Relaxed structures: In0.9375Ga0.0625As/Al0.3125Ga0.6875As0.375Sb0.625 on In0.875Al0.125As(001)

Each layer is strained to the substrate's lattice, and an alloy is one quasirandom cell.

Bulk Al0.3125Ga0.6875As0.375Sb0.625, strained in its (001) plane (5 Al, 6 As, 11 Ga and 10 Sb atoms), relaxed in r2SCAN+rVV10:
32
Lattice="8.5334 0 0 0 8.5334 0 0 0 11.7401" pbc="T T T"
Ga 4.171 0.103 0.766
Ga 4.171 4.164 0.768
Ga 0.112 0.005 0.866
Ga 0.111 4.261 0.868
Sb 6.375 0.026 2.24
Sb 6.373 4.242 2.244
As 2.175 0.028 2.258
As 2.177 4.238 2.261
Al 2.241 6.403 3.572
Ga 2.159 2.13 3.66
Ga 6.279 6.404 3.714
Ga 6.392 2.131 3.794
As 0.03 2.135 5.062
As 4.249 2.127 5.087
Sb 0.013 6.398 5.08
As 4.228 6.406 5.079
Ga 4.25 0.001 6.439
Al 4.254 4.266 6.407
Al 0.004 0.127 6.502
Al 0.005 4.139 6.512
Sb 2.158 0.035 8.018
Sb 6.364 0.034 8.036
Sb 2.166 4.232 8.014
Sb 6.362 4.23 8.036
Ga 2.135 6.399 9.482
Ga 6.398 6.399 9.549
Al 2.255 2.136 9.613
Ga 6.274 2.133 9.653
Sb 0.019 2.132 11.065
As 4.23 2.134 11.079
Sb 0.04 6.4 11.063
Sb 4.228 6.4 11.055

A superlattice of the two layers (6 Al, 35 As, 19 Ga, 23 In and 13 Sb atoms), relaxed in r2SCAN:
96
Lattice="8.5334 0 0 0 8.5334 0 0 0 35.8737" pbc="T T T"
In 4.232 0.015 0.647
In 4.232 4.252 0.647
In 0.029 0.08 0.714
In 0.029 4.187 0.714
As 6.38 0.021 2.186
As 6.38 4.246 2.186
As 2.149 0.03 2.262
As 2.149 4.237 2.262
In 6.399 6.4 3.713
In 2.153 2.133 3.845
In 6.377 2.133 3.763
In 2.134 6.4 3.758
As 8.5 2.134 5.33
As 4.28 6.4 5.28
As 8.52 6.4 5.276
As 4.299 2.134 5.371
In 4.295 4.301 6.866
In 8.505 4.291 6.852
In 4.295 8.5 6.866
In 8.505 8.51 6.852
As 2.13 4.27 8.359
As 2.13 8.531 8.359
As 6.403 4.37 8.452
As 6.403 8.431 8.452
In 2.134 2.133 9.896
In 6.402 2.134 9.884
In 2.133 6.4 9.897
Ga 6.402 6.4 9.887
As 4.376 6.4 11.33
As 8.425 6.4 11.325
As 4.277 2.133 11.424
As 8.525 2.134 11.425
In 4.309 4.292 12.925
In 8.495 4.297 12.919
In 4.308 8.508 12.926
In 8.494 8.504 12.919
As 2.131 4.298 14.406
As 2.131 8.503 14.406
As 6.406 4.278 14.525
As 6.406 8.523 14.526
In 2.115 2.134 15.906
In 2.139 6.4 15.979
In 6.417 2.134 16.058
In 6.402 6.4 16.092
As 4.205 2.134 17.51
As 0.063 2.135 17.57
As 0.057 6.4 17.592
As 4.218 6.4 17.589
Ga 0.116 0.004 18.914
Ga 4.159 0.037 18.874
Ga 4.159 4.231 18.875
Ga 0.116 4.263 18.918
As 2.157 0.014 20.346
Sb 6.386 0.017 20.314
As 2.159 4.253 20.35
Sb 6.384 4.25 20.318
Ga 2.155 2.13 21.737
Al 2.223 6.403 21.673
Ga 6.304 6.403 21.806
Ga 6.392 2.131 21.864
As 0.027 2.135 23.153
As 4.248 2.128 23.169
Sb 0.016 6.398 23.202
As 4.234 6.405 23.159
Ga 4.254 0.001 24.529
Al 4.256 4.267 24.498
Al 0.005 0.133 24.606
Al 0.006 4.132 24.617
Sb 2.163 0.037 26.121
Sb 6.364 0.036 26.138
Sb 2.171 4.229 26.118
Sb 6.36 4.227 26.137
Ga 2.138 6.399 27.593
Al 2.255 2.135 27.726
Ga 6.398 6.398 27.655
Ga 6.271 2.133 27.762
Sb 0.016 2.131 29.182
As 4.231 2.133 29.194
Sb 0.039 6.4 29.176
Sb 4.233 6.4 29.172
Ga 4.177 0.105 30.631
Ga 4.177 4.161 30.631
Ga 0.107 0.003 30.731
Ga 0.107 4.262 30.73
As 2.178 0.028 32.119
Sb 6.374 0.027 32.124
As 2.178 4.237 32.118
Sb 6.374 4.239 32.124
Al 2.251 6.4 33.432
Ga 2.147 2.133 33.534
Ga 6.26 6.4 33.605
Ga 6.407 2.133 33.694
As 0.046 2.133 34.948
As 4.236 2.133 34.947
Sb 0.026 6.4 34.91
As 4.205 6.4 34.962
